Relaxed structures from a DFT study of gaseous WH2Cl2; name: dichlorodihydridotungsten

They can include metastable forms and fragments. An ion may have rearranged or come apart. Learned potentials proposed many of the starting structures.

The neutral form of WH2Cl2 (2 Cl, 2 H and 1 W atoms, triplet), relaxed in ωB97X-D3(BJ):
5
pbc="F F F"
W 0.002 -0.001 0
H 0.906 -1.43 0.053
H 1.18 1.09 0.531
Cl -1.609 -0.119 1.558
Cl -0.48 0.459 -2.142

The cation of WH2Cl2 (2 Cl, 2 H and 1 W atoms, charge +1, doublet), relaxed in ωB97X-D3(BJ):
5
pbc="F F F"
W -0.049 0.091 0.025
H 0.666 -0.401 -1.403
H 0.245 -1.283 0.928
Cl 1.303 1.562 0.833
Cl -2.165 0.032 -0.383

The anion of WH2Cl2 (2 Cl, 2 H and 1 W atoms, charge -1, quartet), relaxed in ωB97X-D3(BJ):
5
pbc="F F F"
W -0.12 0.021 -0.034
H 0.719 -1.48 -0.027
H 1.029 1.178 0.509
Cl -1.469 -0.238 1.927
Cl -0.159 0.52 -2.375
